Relaxed surfaces of Rb2K4O (P21/m)

Miller indices refer to the conventional cell with roughly a = 8.2 Å, b = 29.9 Å, c = 8.2 Å, beta = 120.0°. A slab's termination, or an adsorbate's site, needn't be the most stable one. Unless it was free, the lattice is the bulk crystal's, which may come from another functional.

A (010) slab (16 K, 4 O and 8 Rb atoms), relaxed in r2SCAN with the first 18 atoms held:
28
Lattice="8.1336 0 0 3.9264 7.1334 0 0 0 42.1506" pbc="T T F"
O 8.121 4.72 13.067
K 7.202 2.768 14.445
K 10.263 4.961 14.445
K 6.849 6.5 14.402
Rb 4.018 2.372 17.969
Rb 0 0 18.641
Rb 8.042 4.761 19.313
K 1.797 2.172 22.837
K 4.858 4.366 22.838
K 5.211 0.633 22.88
O 3.939 2.413 24.216
K 3.077 0.723 26.085
K 5.824 2.608 26.085
Rb 2.732 4.167 26.085
O 3.939 2.413 27.955
K 5.211 0.633 29.29
K 1.797 2.172 29.333
K 4.858 4.366 29.333
K 7.033 2.776 8.04
K 10.338 4.799 8.034
K 6.947 6.628 8.079
O 8.122 4.713 9.29
Rb 9.281 2.921 11.222
K 6.225 4.58 11.209
K 9.037 6.388 11.205
Rb 8.016 4.758 32.745
Rb 12.028 7.132 33.227
Rb 3.996 2.379 34.279

A (010) slab (32 K, 8 O and 16 Rb atoms), relaxed in r2SCAN with the first 44 atoms held:
56
Lattice="8.1427 0 0 0.2985 14.251 0 0 0 45.675" pbc="T T F"
K 2.245 4.974 12.818
K 6.99 6.599 12.818
K 6.466 12.1 12.818
K 3.068 13.724 12.818
K 7.288 2.866 12.861
K 3.366 9.991 12.861
O 8.234 4.839 14.196
O 4.312 11.964 14.196
K 1.171 3.281 16.066
K 6.337 4.778 16.066
Rb 1.045 6.742 16.066
K 5.392 10.406 16.066
K 2.415 11.904 16.066
Rb 5.266 13.867 16.066
O 8.234 4.839 17.935
O 4.312 11.964 17.935
K 7.288 2.866 19.27
K 2.245 4.974 19.313
K 6.99 6.599 19.313
K 3.366 9.991 19.27
K 6.466 12.1 19.313
K 3.068 13.724 19.313
Rb 4.127 2.376 22.837
Rb 0.205 9.501 22.837
Rb 0 0 23.509
Rb 4.221 7.126 23.509
Rb 8.236 4.75 24.181
Rb 4.314 11.875 24.181
K 5.373 0.527 27.706
K 1.975 2.151 27.706
K 5.075 4.26 27.748
K 1.451 7.652 27.706
K 6.196 9.277 27.706
K 1.153 11.385 27.748
O 4.129 2.287 29.084
O 0.207 9.412 29.084
Rb 3.175 0.384 30.953
K 6.026 2.347 30.953
K 3.049 3.845 30.953
Rb 7.396 7.51 30.953
K 2.104 9.473 30.953
K 7.27 10.97 30.953
O 4.129 2.287 32.823
O 0.207 9.412 32.823
Rb 4.32 11.875 7.951
Rb 4.323 6.999 8.843
Rb 8.092 0.186 8.867
Rb 0.256 9.447 9.329
Rb 4.03 2.443 9.372
K 1.91 2.174 34.103
K 5.049 4.317 34.093
K 1.466 7.571 34.09
K 1.261 11.379 34.079
K 5.362 0.525 34.201
K 6.191 9.31 34.191
Rb 8.131 4.772 37.549
